Relaxed structures from a DFT study of Ru(acac)3 adsorbed on hydroxylated monoclinic HfO2(-111), with 2.3 terminal OH and 2.3 bridging OH per nm²

They can include metastable forms and reference structures, such as a clean host or a free molecule. Learned potentials proposed many of the starting structures, and made any amorphous part.

A slab (C15H37Hf48O110Ru, net moment 1 μB), relaxed in r2SCAN+rVV10 with the first 60 atoms held:
211
Lattice="14.5298 0 0 -5.9445 12.018 0 0 0 35" pbc="T T F"
H 2.377 3.76 5
H 9.642 3.76 5
H -0.596 9.769 5
H 6.669 9.769 5
O 3.038 3.335 5.553
O 10.303 3.335 5.553
O 0.065 9.344 5.553
O 7.33 9.344 5.553
H 4.508 4.306 5.786
H 11.773 4.306 5.786
H 1.536 10.315 5.786
H 8.801 10.315 5.786
O -1.937 4.688 6.192
O 5.328 4.688 6.192
O -4.909 10.697 6.192
O 2.356 10.697 6.192
O 6.383 1.025 6.715
O 13.647 1.025 6.715
O 3.41 7.034 6.715
O 10.675 7.034 6.715
O 0.897 4.344 6.889
O 8.162 4.344 6.889
O -2.075 10.353 6.889
O 5.19 10.353 6.889
O 2.512 0.836 7.306
O 9.777 0.836 7.306
Hf -0.877 3.189 7.261
Hf 6.388 3.189 7.261
O -0.461 6.845 7.306
O 6.804 6.845 7.306
Hf -3.849 9.198 7.261
Hf 3.416 9.198 7.261
Hf 4.537 0.309 7.466
Hf 11.802 0.309 7.466
O 4.497 2.43 7.526
O 11.762 2.43 7.526
Hf 2.509 2.982 7.482
Hf 9.774 2.982 7.482
Hf 1.565 6.318 7.466
Hf 8.83 6.318 7.466
O 1.525 8.439 7.526
O 8.79 8.439 7.526
Hf -0.463 8.991 7.482
Hf 6.802 8.991 7.482
Hf 0.645 0.096 7.785
Hf 7.91 0.096 7.785
Hf -2.327 6.104 7.785
Hf 4.938 6.104 7.785
O 3.116 4.888 8.185
O 10.381 4.888 8.185
O 0.143 10.897 8.185
O 7.408 10.897 8.185
O 0.657 2.218 8.376
O 7.922 2.218 8.376
O -2.315 8.227 8.376
O 4.95 8.227 8.376
O -1.284 4.466 8.727
O 5.981 4.466 8.727
O -4.257 10.475 8.727
O 3.008 10.475 8.727
O 4.589 0.52 9.431
O 11.851 0.507 9.43
O 1.616 6.517 9.428
O 8.892 6.524 9.436
O 2.805 2.792 9.797
O 10.076 2.798 9.793
O -0.17 8.8 9.778
O 7.103 8.789 9.786
O 0.328 0.157 9.946
O 7.585 0.164 9.93
O -2.644 6.16 9.94
O 4.625 6.16 9.937
Hf 2.768 4.932 10.291
Hf 10.03 4.939 10.293
Hf -0.212 10.95 10.289
Hf 7.062 10.935 10.29
Hf -2.052 8.111 10.541
Hf 5.215 8.105 10.541
Hf 0.921 2.107 10.595
Hf 8.182 2.107 10.558
O 0.88 4.23 10.607
O 8.144 4.23 10.601
O -2.095 10.237 10.611
O 5.176 10.229 10.612
O -1.09 2.591 10.692
O 6.179 2.587 10.693
Hf -1.109 4.719 10.75
O -4.058 8.592 10.68
O 3.21 8.594 10.664
Hf 3.163 10.724 10.738
Hf 6.14 4.71 10.758
Hf -4.102 10.729 10.752
Hf 4.29 1.879 10.989
Hf 11.563 1.866 10.972
Hf 1.328 7.896 10.964
Hf 8.596 7.885 10.991
O 9.68 0.652 11.331
O -0.536 6.668 11.345
O 2.436 0.651 11.357
O 6.733 6.654 11.356
O 4.256 4.036 11.521
O 11.527 4.035 11.525
O 8.547 10.035 11.502
O 1.286 10.051 11.479
O 5.433 0.287 11.841
O 12.696 0.27 11.833
O 2.482 6.296 11.83
O 9.737 6.278 11.864
O 1.062 2.35 12.617
O 8.338 2.372 12.601
O -1.936 8.345 12.572
O 5.321 8.317 12.575
O -0.831 4.612 12.938
O 6.429 4.578 12.945
O -3.845 10.596 12.922
O 3.434 10.586 12.902
O 11.171 1.911 13.05
O 0.986 7.976 13.038
O 3.945 1.93 13.084
O 8.248 7.942 13.082
Hf 2.09 0.729 13.515
Hf 9.382 0.689 13.478
Hf -0.843 6.735 13.497
Hf 6.426 6.705 13.498
Hf 11.831 3.82 13.71
O -0.421 10.384 13.741
O 6.845 10.359 13.745
Hf 5.49 0.497 13.802
Hf 12.747 0.477 13.793
Hf 4.548 3.821 13.81
O 2.558 4.393 13.834
O 9.861 4.37 13.846
Hf 2.559 6.53 13.782
Hf 9.817 6.508 13.828
Hf 1.569 9.843 13.785
Hf 8.838 9.836 13.809
O 1.56 11.961 13.944
O -2.697 5.959 13.995
O 4.574 5.959 14.021
Hf 4.956 9.624 14.029
Hf -2.309 9.653 14.027
O -5.702 11.961 14.014
Hf 7.963 3.633 14.112
O -1.123 2.399 14.24
Hf 0.643 3.685 14.187
O 6.145 2.464 14.422
O -4.08 8.482 14.437
O 3.183 8.49 14.428
O 0.736 5.913 14.507
O 7.969 5.819 14.55
O -2.293 11.802 14.571
O 4.953 11.782 14.563
O 8.91 2.006 15.063
O 1.755 2.086 15.123
O 6.028 8.125 15.109
O -1.244 8.151 15.1
H 2.584 2.469 15.512
H -0.416 8.53 15.494
H 6.856 8.525 15.487
O 11.536 3.243 15.716
O 1.049 9.495 15.736
O 4.029 3.398 15.754
O 8.297 9.471 15.753
H 9.308 1.988 15.95
H 12.458 2.983 15.893
O -0.283 4.107 16.118
H 4.694 2.873 16.206
H 1.728 9.009 16.213
H 8.969 8.998 16.252
H 6.471 4.067 16.447
H 2.222 4.784 16.595
H 6.746 5.795 16.673
H 3.175 11.569 16.777
O 8.998 4.218 16.935
C 0.118 4.873 17.063
C 6.732 4.832 17.186
H 0.413 1.591 17.277
H -2.929 8.048 17.316
O 11.52 5.493 17.365
H 4.519 10.569 17.408
C 1.557 4.734 17.462
O 10.04 1.78 17.581
Ru 10.86 3.6 17.565
C 3.916 11.463 17.571
C 10.709 0.676 17.659
C -0.642 5.848 17.716
C -2.002 6.196 17.696
C 12.083 0.578 17.829
C 8.079 4.532 17.772
H 6.564 11.601 17.817
H 1.703 3.732 17.874
H 5.946 4.84 17.939
C 12.975 1.645 18.058
O 12.661 2.877 18.107
C -2.378 7.585 18.138
C -0.095 1.35 18.219
H 1.866 5.469 18.203
H -0.039 6.543 18.286
H 0.087 0.302 18.448
H -1.515 8.203 18.377
H 3.365 11.344 18.508
H 0.326 1.985 18.998
H -3.05 7.524 18.997
C 8.219 4.623 19.163
O 10.462 3.897 19.491
H 7.339 4.942 19.705
C 9.342 4.326 19.933
C 9.293 4.494 21.424
H 10.066 5.201 21.731
H 8.324 4.847 21.768
H 9.526 3.542 21.902

A slab (C15H37Hf48O110Ru, net moment 1 μB), relaxed in r2SCAN+rVV10 with the first 60 atoms held:
211
Lattice="14.5298 0 0 -5.9445 12.018 0 0 0 35" pbc="T T F"
H 2.377 3.76 5
H 9.642 3.76 5
H -0.596 9.769 5
H 6.669 9.769 5
O 3.038 3.335 5.553
O 10.303 3.335 5.553
O 0.065 9.344 5.553
O 7.33 9.344 5.553
H 4.508 4.306 5.786
H 11.773 4.306 5.786
H 1.536 10.315 5.786
H 8.801 10.315 5.786
O -1.937 4.688 6.192
O 5.328 4.688 6.192
O -4.909 10.697 6.192
O 2.356 10.697 6.192
O 6.383 1.025 6.715
O 13.647 1.025 6.715
O 3.41 7.034 6.715
O 10.675 7.034 6.715
O 0.897 4.344 6.889
O 8.162 4.344 6.889
O -2.075 10.353 6.889
O 5.19 10.353 6.889
O 2.512 0.836 7.306
O 9.777 0.836 7.306
Hf -0.877 3.189 7.261
Hf 6.388 3.189 7.261
O -0.461 6.845 7.306
O 6.804 6.845 7.306
Hf -3.849 9.198 7.261
Hf 3.416 9.198 7.261
Hf 4.537 0.309 7.466
Hf 11.802 0.309 7.466
O 4.497 2.43 7.526
O 11.762 2.43 7.526
Hf 2.509 2.982 7.482
Hf 9.774 2.982 7.482
Hf 1.565 6.318 7.466
Hf 8.83 6.318 7.466
O 1.525 8.439 7.526
O 8.79 8.439 7.526
Hf -0.463 8.991 7.482
Hf 6.802 8.991 7.482
Hf 0.645 0.096 7.785
Hf 7.91 0.096 7.785
Hf -2.327 6.104 7.785
Hf 4.938 6.104 7.785
O 3.116 4.888 8.185
O 10.381 4.888 8.185
O 0.143 10.897 8.185
O 7.408 10.897 8.185
O 0.657 2.218 8.376
O 7.922 2.218 8.376
O -2.315 8.227 8.376
O 4.95 8.227 8.376
O -1.284 4.466 8.727
O 5.981 4.466 8.727
O -4.257 10.475 8.727
O 3.008 10.475 8.727
O 4.598 0.518 9.441
O 11.857 0.513 9.431
O 1.619 6.52 9.429
O 8.881 6.523 9.43
O 2.813 2.78 9.794
O 10.075 2.79 9.78
O -0.167 8.81 9.806
O 7.098 8.797 9.784
O 0.328 0.152 9.938
O 7.596 0.155 9.939
O -2.643 6.167 9.946
O 4.617 6.165 9.932
Hf 2.769 4.922 10.29
Hf 10.033 4.935 10.289
Hf 7.063 10.943 10.29
Hf -0.22 10.964 10.314
Hf 0.924 2.099 10.537
Hf 8.188 2.102 10.543
Hf 5.211 8.107 10.544
O 0.881 4.227 10.604
O 8.145 4.227 10.602
Hf -2.052 8.12 10.599
O -2.099 10.237 10.612
O 5.177 10.237 10.6
O -1.085 2.588 10.667
O 6.185 2.58 10.689
Hf -1.128 4.719 10.746
Hf 6.138 4.713 10.745
O -4.062 8.591 10.691
O 3.206 8.601 10.68
Hf 3.182 10.734 10.734
Hf -4.095 10.715 10.761
Hf 4.313 1.864 11.016
Hf 11.569 1.884 10.976
Hf 1.323 7.877 10.967
Hf 8.584 7.882 10.978
O 9.707 0.658 11.345
O -0.533 6.662 11.347
O 6.714 6.658 11.347
O 2.431 0.647 11.356
O 4.264 4.033 11.499
O 11.519 4.029 11.501
O 8.544 10.036 11.509
O 1.296 10.05 11.511
O 12.714 0.286 11.842
O 2.469 6.29 11.828
O 9.72 6.288 11.837
O 5.426 0.26 11.899
O 1.022 2.331 12.566
O 8.327 2.351 12.568
O 5.344 8.348 12.578
O -1.912 8.36 12.633
O -0.861 4.588 12.913
O 6.406 4.596 12.917
O -3.836 10.581 12.946
O 3.471 10.599 12.901
O 11.219 1.93 13.075
O 3.952 1.956 13.094
O 0.981 7.94 13.073
O 8.203 7.927 13.068
Hf 2.103 0.708 13.484
Hf 9.4 0.722 13.492
Hf -0.867 6.725 13.499
Hf 6.407 6.713 13.503
O 2.55 4.369 13.713
Hf 1.591 9.872 13.674
Hf 12.777 0.494 13.801
Hf 4.547 3.835 13.796
Hf 11.814 3.833 13.792
O 9.823 4.368 13.758
Hf 2.518 6.486 13.785
Hf 9.787 6.502 13.797
Hf 8.848 9.816 13.778
O 6.846 10.384 13.755
Hf 5.52 0.501 13.925
O -0.372 10.363 13.878
O 1.601 11.997 13.882
Hf 0.665 3.632 14.028
Hf 7.933 3.637 14.03
O -2.726 5.952 13.976
O 4.542 5.973 13.992
Hf 4.972 9.64 14.044
O -5.693 11.965 14.019
Hf -2.31 9.691 14.214
O -1.115 2.47 14.418
O 6.159 2.503 14.446
O -4.127 8.431 14.363
O 3.179 8.441 14.367
O -2.307 11.854 14.465
O 0.683 5.788 14.573
O 7.939 5.794 14.579
O 4.984 11.815 14.579
O 1.719 2.128 15.099
O 9.003 2.129 15.096
O -1.241 8.041 15.083
O 6.012 8.13 15.12
H 2.544 2.515 15.489
H 9.825 2.531 15.477
H 6.852 8.516 15.492
O 3.973 3.529 15.731
O 11.291 3.49 15.745
O 8.298 9.431 15.726
O 1.703 9.835 15.786
H -0.753 8.236 15.903
H 2.3 9.078 15.917
H 11.982 3.037 16.235
H 8.988 8.927 16.167
H 4.644 3.121 16.283
O -2.678 10.07 16.318
O -0.224 11.838 16.296
H 10.918 0.902 16.718
H 6.232 2.174 17.051
C 4.989 0.453 17.166
C -2.97 10.929 17.201
H -5.094 10.863 17.255
H -2.539 7.543 17.381
H 4.528 7.535 17.484
O -0.314 8.964 17.481
Ru 1.021 10.477 17.504
C 3.724 0.051 17.569
O 2.365 11.935 17.551
C 10.45 0.874 17.705
C 3.608 11.696 17.745
C 5.614 1.666 17.794
H 9.873 1.787 17.832
H -1.19 6.532 17.853
C -4.257 10.696 17.941
C 4.18 10.434 17.959
H 5.261 10.402 18.016
H 4.875 2.337 18.234
C -1.842 7.338 18.198
C 3.506 9.237 18.227
H -4.308 9.649 18.247
H 3.262 0.672 18.326
O 2.234 9.094 18.281
H 11.236 0.805 18.457
C 4.296 7.984 18.456
C -1.029 8.567 18.462
H 6.294 1.335 18.583
H -4.366 11.339 18.811
H 3.712 7.272 19.036
H 5.244 8.191 18.951
H -2.389 7.012 19.079
O 0.367 11.047 19.316
C -1.114 9.221 19.696
C -0.455 10.402 20.049
H -1.776 8.79 20.433
H -1.229 11.986 21.232
C -0.718 11.033 21.384
H 0.23 11.252 21.877
H -1.328 10.401 22.025

A slab (C15H37Hf48O110Ru, net moment 1 μB), relaxed in r2SCAN+rVV10 with the first 60 atoms held:
211
Lattice="14.5298 0 0 -5.9445 12.018 0 0 0 35" pbc="T T F"
H 2.377 3.76 5
H 9.642 3.76 5
H -0.596 9.769 5
H 6.669 9.769 5
O 3.038 3.335 5.553
O 10.303 3.335 5.553
O 0.065 9.344 5.553
O 7.33 9.344 5.553
H 4.508 4.306 5.786
H 11.773 4.306 5.786
H 1.536 10.315 5.786
H 8.801 10.315 5.786
O -1.937 4.688 6.192
O 5.328 4.688 6.192
O -4.909 10.697 6.192
O 2.356 10.697 6.192
O 6.383 1.025 6.715
O 13.647 1.025 6.715
O 3.41 7.034 6.715
O 10.675 7.034 6.715
O 0.897 4.344 6.889
O 8.162 4.344 6.889
O -2.075 10.353 6.889
O 5.19 10.353 6.889
O 2.512 0.836 7.306
O 9.777 0.836 7.306
Hf -0.877 3.189 7.261
Hf 6.388 3.189 7.261
O -0.461 6.845 7.306
O 6.804 6.845 7.306
Hf -3.849 9.198 7.261
Hf 3.416 9.198 7.261
Hf 4.537 0.309 7.466
Hf 11.802 0.309 7.466
O 4.497 2.43 7.526
O 11.762 2.43 7.526
Hf 2.509 2.982 7.482
Hf 9.774 2.982 7.482
Hf 1.565 6.318 7.466
Hf 8.83 6.318 7.466
O 1.525 8.439 7.526
O 8.79 8.439 7.526
Hf -0.463 8.991 7.482
Hf 6.802 8.991 7.482
Hf 0.645 0.096 7.785
Hf 7.91 0.096 7.785
Hf -2.327 6.104 7.785
Hf 4.938 6.104 7.785
O 3.116 4.888 8.185
O 10.381 4.888 8.185
O 0.143 10.897 8.185
O 7.408 10.897 8.185
O 0.657 2.218 8.376
O 7.922 2.218 8.376
O -2.315 8.227 8.376
O 4.95 8.227 8.376
O -1.284 4.466 8.727
O 5.981 4.466 8.727
O -4.257 10.475 8.727
O 3.008 10.475 8.727
O 4.59 0.519 9.431
O 11.871 0.529 9.443
O 1.623 6.526 9.429
O 8.901 6.526 9.438
O 2.809 2.79 9.783
O 10.089 2.791 9.809
O -0.169 8.8 9.772
O 7.104 8.799 9.799
O 0.329 0.158 9.945
O 7.592 0.158 9.937
O -2.645 6.157 9.944
O 4.622 6.162 9.936
Hf 2.769 4.936 10.291
Hf 10.034 4.931 10.301
Hf -0.213 10.946 10.289
Hf 7.048 10.964 10.331
Hf 0.925 2.102 10.548
Hf 8.196 2.107 10.545
Hf -2.05 8.111 10.539
Hf 5.216 8.113 10.532
O 0.88 4.233 10.588
O 8.145 4.231 10.593
O -2.096 10.238 10.607
O 5.163 10.236 10.594
O -1.078 2.589 10.71
O 6.183 2.584 10.678
Hf -1.115 4.722 10.744
Hf 6.139 4.707 10.746
O -4.056 8.593 10.69
O 3.204 8.591 10.665
Hf 3.158 10.717 10.742
Hf -4.103 10.728 10.75
Hf 11.587 1.84 11.035
Hf 4.298 1.882 10.984
Hf 1.322 7.891 10.973
Hf 8.595 7.884 10.994
O 9.693 0.65 11.35
O -0.532 6.676 11.337
O 6.733 6.653 11.343
O 2.438 0.655 11.355
O 4.255 4.031 11.502
O 11.529 4.027 11.544
O 1.266 10.034 11.491
O 8.55 10.039 11.514
O 5.439 0.288 11.844
O 2.466 6.295 11.843
O 12.666 0.252 11.913
O 9.728 6.271 11.878
O 1.105 2.376 12.568
O 8.324 2.371 12.576
O -1.904 8.353 12.566
O 5.352 8.354 12.557
O -0.825 4.644 12.898
O 6.413 4.571 12.918
O -3.826 10.612 12.916
O 3.4 10.558 12.881
O 3.962 1.938 13.089
O 11.196 1.924 13.147
O 0.983 7.945 13.079
O 8.24 7.946 13.093
Hf 2.115 0.723 13.511
Hf 9.37 0.687 13.47
Hf -0.838 6.736 13.503
Hf 6.419 6.706 13.471
Hf 11.853 3.857 13.733
O -0.412 10.396 13.748
Hf 5.497 0.499 13.806
Hf 4.563 3.833 13.806
O 2.584 4.399 13.77
Hf 2.544 6.512 13.804
Hf 9.804 6.505 13.848
Hf 1.572 9.842 13.79
Hf 8.849 9.858 13.79
O 9.855 4.376 13.876
O 6.863 10.383 13.865
Hf 12.745 0.505 14.002
Hf 0.685 3.655 14.035
O -2.695 5.976 13.988
O 4.564 5.977 13.981
Hf -2.304 9.648 14.022
Hf 4.948 9.633 14.028
O -5.681 12 13.971
O 1.57 11.978 13.987
Hf 7.939 3.629 14.074
O -1.08 2.532 14.296
O 6.172 2.463 14.434
O -4.052 8.476 14.381
O 3.187 8.481 14.431
O 7.932 5.794 14.533
O 4.873 11.733 14.514
O 0.701 5.818 14.579
O -2.29 11.812 14.573
O 1.737 2.147 15.102
O 9.004 2.067 15.086
O 6.021 8.093 15.08
O -1.232 8.158 15.095
H 9.827 2.389 15.501
H 2.556 2.522 15.513
H 6.851 8.451 15.456
H -0.404 8.555 15.473
O 1.051 9.497 15.739
O 11.497 3.413 15.767
O 4.054 3.486 15.752
O 8.468 9.488 15.755
H 12.138 2.732 16.05
O 12.706 0.675 16.221
H 4.73 2.999 16.23
H 1.728 9.028 16.235
H 9.219 9.073 16.191
H 6.661 10.11 16.507
H 4.966 10.66 16.744
H 8.093 7.439 16.798
H 0.148 6.765 16.928
H 7.706 1.144 17.036
O 9.737 5.574 16.995
H 6.632 6.469 17.083
C 5.979 10.644 17.164
C 12.379 0.05 17.277
C 8.492 5.396 17.276
O -1.915 5.526 17.311
C 7.665 6.631 17.384
C 7.875 4.163 17.526
H 6.798 4.186 17.63
Ru 11.113 4.246 17.606
C 8.508 2.939 17.797
H -0.457 8.208 17.77
O 9.77 2.785 17.893
C -0.281 7.134 17.856
C 7.691 1.698 17.98
O 12.537 2.882 18.079
H 5.936 10.143 18.129
H 6.658 1.924 18.239
C -1.557 6.407 18.156
H 7.672 6.94 18.436
C 12.374 0.598 18.577
H 8.141 1.067 18.746
H 0.426 6.983 18.676
C 12.373 1.939 18.933
O 10.721 4.923 19.43
C -2.234 6.706 19.354
H 6.25 11.912 19.379
C 11.245 5.992 19.915
H -1.842 7.533 19.931
C 12.122 2.324 20.361
H 11.116 2.742 20.446
H 12.818 3.113 20.651
H 12.218 1.474 21.035
H 9.591 6.603 21.108
C 10.659 6.412 21.231
H -3.39 7.303 21.629
H 10.756 5.596 21.951

A slab (C15H37Hf48O110Ru, net moment 1 μB), relaxed in r2SCAN+rVV10 with the first 60 atoms held:
211
Lattice="14.5298 0 0 -5.9445 12.018 0 0 0 35" pbc="T T F"
H 2.377 3.76 5
H 9.642 3.76 5
H -0.596 9.769 5
H 6.669 9.769 5
O 3.038 3.335 5.553
O 10.303 3.335 5.553
O 0.065 9.344 5.553
O 7.33 9.344 5.553
H 4.508 4.306 5.786
H 11.773 4.306 5.786
H 1.536 10.315 5.786
H 8.801 10.315 5.786
O -1.937 4.688 6.192
O 5.328 4.688 6.192
O -4.909 10.697 6.192
O 2.356 10.697 6.192
O 6.383 1.025 6.715
O 13.647 1.025 6.715
O 3.41 7.034 6.715
O 10.675 7.034 6.715
O 0.897 4.344 6.889
O 8.162 4.344 6.889
O -2.075 10.353 6.889
O 5.19 10.353 6.889
O 2.512 0.836 7.306
O 9.777 0.836 7.306
Hf -0.877 3.189 7.261
Hf 6.388 3.189 7.261
O -0.461 6.845 7.306
O 6.804 6.845 7.306
Hf -3.849 9.198 7.261
Hf 3.416 9.198 7.261
Hf 4.537 0.309 7.466
Hf 11.802 0.309 7.466
O 4.497 2.43 7.526
O 11.762 2.43 7.526
Hf 2.509 2.982 7.482
Hf 9.774 2.982 7.482
Hf 1.565 6.318 7.466
Hf 8.83 6.318 7.466
O 1.525 8.439 7.526
O 8.79 8.439 7.526
Hf -0.463 8.991 7.482
Hf 6.802 8.991 7.482
Hf 0.645 0.096 7.785
Hf 7.91 0.096 7.785
Hf -2.327 6.104 7.785
Hf 4.938 6.104 7.785
O 3.116 4.888 8.185
O 10.381 4.888 8.185
O 0.143 10.897 8.185
O 7.408 10.897 8.185
O 0.657 2.218 8.376
O 7.922 2.218 8.376
O -2.315 8.227 8.376
O 4.95 8.227 8.376
O -1.284 4.466 8.727
O 5.981 4.466 8.727
O -4.257 10.475 8.727
O 3.008 10.475 8.727
O 4.593 0.516 9.433
O 11.863 0.52 9.434
O 1.622 6.525 9.433
O 8.887 6.525 9.432
O 2.808 2.789 9.787
O 10.074 2.788 9.787
O -0.166 8.796 9.785
O 7.101 8.801 9.786
O 0.33 0.155 9.938
O 7.593 0.155 9.939
O -2.644 6.163 9.936
O 4.622 6.164 9.941
Hf 2.765 4.937 10.296
Hf 10.031 4.934 10.294
Hf -0.206 10.943 10.295
Hf 7.056 10.947 10.297
Hf 0.923 2.099 10.545
Hf 8.188 2.1 10.542
Hf -2.05 8.108 10.542
O 0.881 4.227 10.612
O 8.145 4.23 10.607
Hf 5.216 8.114 10.553
O -2.091 10.236 10.611
O 5.172 10.239 10.6
O -1.082 2.585 10.684
O 6.181 2.588 10.682
Hf -1.127 4.715 10.749
Hf 6.139 4.718 10.749
O -4.056 8.598 10.677
O 3.211 8.593 10.689
Hf -4.098 10.725 10.75
Hf 3.167 10.723 10.754
Hf 4.3 1.877 10.985
Hf 11.566 1.876 10.991
Hf 1.326 7.886 10.988
Hf 8.592 7.89 10.98
O 2.435 0.652 11.355
O 9.703 0.653 11.352
O -0.539 6.66 11.35
O 6.728 6.665 11.351
O 4.256 4.029 11.506
O 11.522 4.03 11.503
O 1.284 10.035 11.499
O 8.549 10.04 11.507
O 5.438 0.285 11.848
O 9.739 6.298 11.843
O 12.705 0.279 11.859
O 2.461 6.289 11.853
O 1.056 2.336 12.576
O 8.322 2.34 12.568
O -1.923 8.342 12.572
O 5.375 8.373 12.582
O -0.861 4.594 12.916
O 6.413 4.599 12.914
O -3.826 10.601 12.919
O 3.44 10.603 12.921
O 3.944 1.929 13.087
O 11.215 1.934 13.09
O 0.962 7.935 13.084
O 8.245 7.939 13.08
Hf 2.123 0.706 13.51
Hf 9.385 0.705 13.505
Hf -0.853 6.717 13.507
Hf 6.42 6.726 13.503
O 9.827 4.382 13.737
Hf 5.504 0.496 13.813
Hf 12.766 0.496 13.83
Hf 4.556 3.833 13.79
Hf 11.817 3.833 13.804
O 2.567 4.382 13.776
Hf 2.523 6.513 13.82
Hf 9.798 6.506 13.805
Hf 1.585 9.834 13.804
Hf 8.85 9.834 13.797
O -0.412 10.39 13.751
O 6.863 10.389 13.793
Hf 0.672 3.635 14.032
Hf 7.941 3.638 14.023
O -2.713 5.972 14.001
O 4.558 5.974 13.968
Hf -2.296 9.637 14.034
O -5.677 11.978 13.999
O 1.579 11.98 13.969
Hf 4.96 9.645 14.073
O 3.198 8.471 14.343
O -1.104 2.488 14.408
O 6.162 2.478 14.387
O -4.069 8.476 14.401
O 4.969 11.81 14.55
O 0.67 5.789 14.57
O 7.954 5.799 14.571
O -2.292 11.802 14.578
O 1.731 2.13 15.11
O 8.979 2.13 15.102
O -1.232 8.138 15.103
O 6.016 8.113 15.112
H 2.559 2.511 15.499
H 9.798 2.503 15.519
H -0.4 8.511 15.5
H 6.831 8.487 15.534
O 4.05 3.466 15.739
O 11.257 3.488 15.735
O 1.064 9.443 15.715
O 8.337 9.425 15.73
H 3.765 6.373 16.102
H 4.736 2.99 16.215
H 9.015 8.969 16.235
H 7.241 11.335 16.165
H 13.042 1.14 16.326
H 11.897 3.07 16.315
H 1.768 9.145 16.311
H -0.153 11.745 16.346
H 7.039 1.024 16.375
H 2.068 6.774 16.582
C 13.045 0.167 16.835
C 3.06 6.48 16.938
C 6.375 0.411 16.981
H 2.999 5.505 17.417
H 13.933 0.192 17.473
H 5.664 1.03 17.531
O 3.317 8.748 17.52
O 5.263 10.884 17.536
O 2.46 11.409 17.597
C 5.868 11.993 17.668
C 3.611 7.538 17.846
C 1.231 11.561 17.911
H 12.059 1.902 18.522
C 11.471 0.995 18.574
Ru 3.712 10.323 18.709
C 4.415 7.152 18.912
H 4.581 6.09 19.03
C 0.571 10.978 18.999
H -0.478 11.221 19.105
C 10.553 0.907 19.614
C 5.109 8.004 19.789
O 5.032 9.269 19.802
C 1.101 10.077 19.927
O 3.911 11.89 19.91
O 2.308 9.665 19.96
H 10.97 2.921 20.274
C 10.354 2.067 20.543
H 9.302 2.36 20.525
H 7.068 7.782 20.582
H 6.061 6.331 20.773
C 6.06 7.418 20.792
H 0.21 8.413 20.909
H -0.799 9.875 20.938
C 0.22 9.501 20.997
H 10.582 1.758 21.565
H 5.794 7.768 21.79
H 0.639 9.739 21.976

The free adsorbate (C15H21O6Ru, net moment 1 μB), relaxed in r2SCAN+rVV10:
43
C15H21O6Ru
Ru 0.741 -0.428 -1.06
C -2.162 -3.408 -0.335
C -1.192 -2.298 -0.093
O -0.437 -2.012 -1.077
C -1.18 -1.642 1.151
C -0.397 -0.56 1.529
C -0.525 0.023 2.906
O 0.468 0.065 0.806
H -3.013 -2.974 -0.868
H -2.515 -3.854 0.592
H -1.71 -4.165 -0.974
H -1.874 -2.013 1.892
H -0.939 1.031 2.828
H 0.46 0.11 3.365
H -1.172 -0.579 3.539
C 4.246 -2.377 0.412
C 3.38 -1.266 -0.101
O 2.251 -1.644 -0.568
C 3.842 0.052 -0.084
C 3.188 1.144 -0.667
C 3.869 2.479 -0.736
O 2.033 1.106 -1.204
H 5.185 -2.011 0.821
H 3.704 -2.932 1.18
H 4.455 -3.077 -0.399
H 4.825 0.226 0.329
H 3.24 3.232 -0.259
H 3.981 2.773 -1.782
H 4.847 2.468 -0.261
C -5.076 0.883 -0.573
C -3.626 0.551 -0.884
O -3.317 -0.586 -1.222
C -2.701 1.659 -0.736
C -1.369 1.649 -1.053
C -0.504 2.844 -0.783
O -0.8 0.627 -1.642
H -5.443 1.654 -1.254
H -5.168 1.284 0.44
H -5.686 -0.012 -0.671
H -3.105 2.588 -0.351
H 0.253 2.58 -0.041
H 0.032 3.127 -1.69
H -1.089 3.687 -0.419
